Relaxed point defects in Cu4Al4TeS7 (Pm)

Each is one defect in a periodic cell, named by the atoms that it adds and removes. Nearby atoms may have rearranged, and its site needn't be the most stable one. Unless it was free, the lattice is the bulk crystal's, which may come from another functional.

One interstitial H atom (Al12Cu12HS21Te3, charge +1), loosely relaxed in r2SCAN:
49
Lattice="-0.4332 3.7396 9.0611 9.1345 -3.7396 0.0133 0 11.2187 0" pbc="T T T"
S 3.116 0.007 0.242
S 3.117 3.734 0.24
S 3.158 7.471 0.219
Al 8.345 -1.858 0.723
Al 8.351 1.875 0.72
Al 8.354 5.605 0.711
S 7.068 0.01 1.1
S 7.073 3.742 1.095
S 7.063 7.478 1.053
Al 2.853 1.872 1.52
Al 2.884 5.605 1.512
Al 2.883 9.344 1.497
S 0.793 5.616 2.345
S 0.794 9.349 2.34
S 0.766 1.879 2.37
Cu 5.859 -0.004 3.139
S 4.463 1.875 3.133
Cu 5.876 3.736 3.141
S 4.477 5.61 3.139
Cu 5.901 7.463 3.121
S 4.482 9.334 3.121
Cu 0.55 3.762 3.699
Cu 0.588 7.484 3.678
Cu 0.62 11.216 3.694
S 7.578 0.004 4.697
S 7.626 3.743 4.665
S 7.642 7.467 4.658
Al 3.324 1.896 5.071
Al 3.349 5.611 5.096
Al 3.332 9.329 5.056
S 2.057 3.753 5.42
S 2.07 7.473 5.417
S 2.112 11.218 5.439
Al 7.484 1.891 5.979
Al 7.465 5.607 5.98
Al 7.5 9.328 5.966
Te 5.079 1.997 6.994
Te 5.097 5.628 6.983
Te 5.089 9.223 6.981
H 5.078 11.216 7.024
Cu 1.156 3.738 7.581
Cu 1.157 7.476 7.577
Cu 1.169 11.203 7.586
S -0.216 5.612 7.725
S -0.215 9.346 7.718
S -0.201 13.081 7.715
Cu 4.928 11.221 8.655
Cu 4.876 3.847 8.792
Cu 4.878 7.4 8.792

One interstitial H atom (Al12Cu12HS21Te3, charge -1), loosely relaxed in r2SCAN:
49
Lattice="-0.4332 3.7396 9.0611 9.1345 -3.7396 0.0133 0 11.2187 0" pbc="T T T"
S 3.16 -0.006 0.239
S 3.172 3.737 0.254
S 3.082 7.484 0.262
H 0.214 11.209 0.583
Al 8.509 -2.244 0.713
Al 8.321 1.876 0.728
Al 8.493 5.993 0.716
S 7.205 -0.104 1.04
S 7.197 3.852 1.048
S 6.812 7.493 1.167
Al 2.901 1.858 1.53
Al 2.87 5.605 1.527
Al 2.865 9.363 1.54
S 0.838 1.921 2.422
S 0.786 5.616 2.359
S 0.809 9.324 2.438
Cu 5.965 -0.021 3.015
Cu 5.954 3.738 3.022
S 4.534 1.857 3.119
S 4.466 5.585 3.155
Cu 5.809 7.474 3.25
S 4.467 9.375 3.156
Cu 0.597 3.787 3.721
Cu 0.594 7.458 3.722
Cu 0.614 11.24 3.689
S 7.623 -0.004 4.663
S 7.622 3.739 4.671
S 7.626 7.465 4.683
Al 3.416 1.863 5.09
Al 3.399 5.612 5.141
Al 3.373 9.362 5.124
S 2.138 3.734 5.397
S 2.108 7.479 5.432
S 2.104 11.233 5.439
Al 7.465 1.865 5.976
Al 7.45 5.598 6
Al 7.447 9.348 5.975
Te 5.119 1.887 7.004
Te 5.1 9.349 7.01
Te 5.115 5.619 7.059
Cu 1.214 3.725 7.505
S -0.171 5.621 7.646
Cu 1.196 7.487 7.595
Cu 1.142 11.197 7.574
S -0.194 13.079 7.648
S -0.212 9.334 7.721
Cu 4.807 11.232 8.652
Cu 4.963 3.73 8.776
Cu 4.971 7.505 8.766

One interstitial H atom (Al12Cu12HS21Te3, atomic moments summing to 0.7 μB), loosely relaxed in r2SCAN:
49
Lattice="-0.4332 3.7396 9.0611 9.1345 -3.7396 0.0133 0 11.2187 0" pbc="T T T"
S 3.159 3.711 0.237
S 3.179 7.471 0.243
S 3.131 -0.014 0.255
Al 8.39 -1.878 0.703
Al 8.407 1.843 0.664
Al 8.384 5.602 0.678
S 7.084 -0.009 1.039
S 7.106 3.718 0.97
S 7.094 7.467 1.079
Al 2.86 1.853 1.525
Al 2.895 5.589 1.493
Al 2.915 9.336 1.522
S 0.813 5.558 2.324
S 0.815 9.363 2.317
S 0.775 1.859 2.383
Cu 5.854 3.717 2.977
S 4.488 1.839 3.111
S 4.49 5.604 3.111
S 4.526 9.333 3.134
Cu 5.973 -0.014 3.179
Cu 5.962 7.453 3.196
Cu 0.679 7.465 3.585
Cu 0.495 3.733 3.728
Cu 0.509 11.199 3.718
S 7.663 3.727 4.384
S 7.599 0.107 4.797
S 7.609 7.356 4.794
Al 3.332 5.59 5.046
Al 3.349 1.848 5.054
Al 3.364 9.333 5.065
S 2.084 3.713 5.387
S 2.086 7.468 5.391
S 2.095 11.197 5.383
Al 7.519 9.341 5.914
Al 7.484 2.26 6.12
Al 7.495 5.216 6.102
Te 5.055 1.856 6.997
H 7.31 3.739 7.029
Te 5.056 5.595 6.968
Te 5.128 9.345 6.97
Cu 1.218 3.672 7.557
Cu 1.159 7.454 7.595
Cu 1.248 11.263 7.566
S -0.11 5.532 7.747
S -0.083 9.396 7.718
S -0.185 13.074 7.689
Cu 4.904 7.473 8.637
Cu 4.873 3.743 8.686
Cu 4.944 11.19 8.683
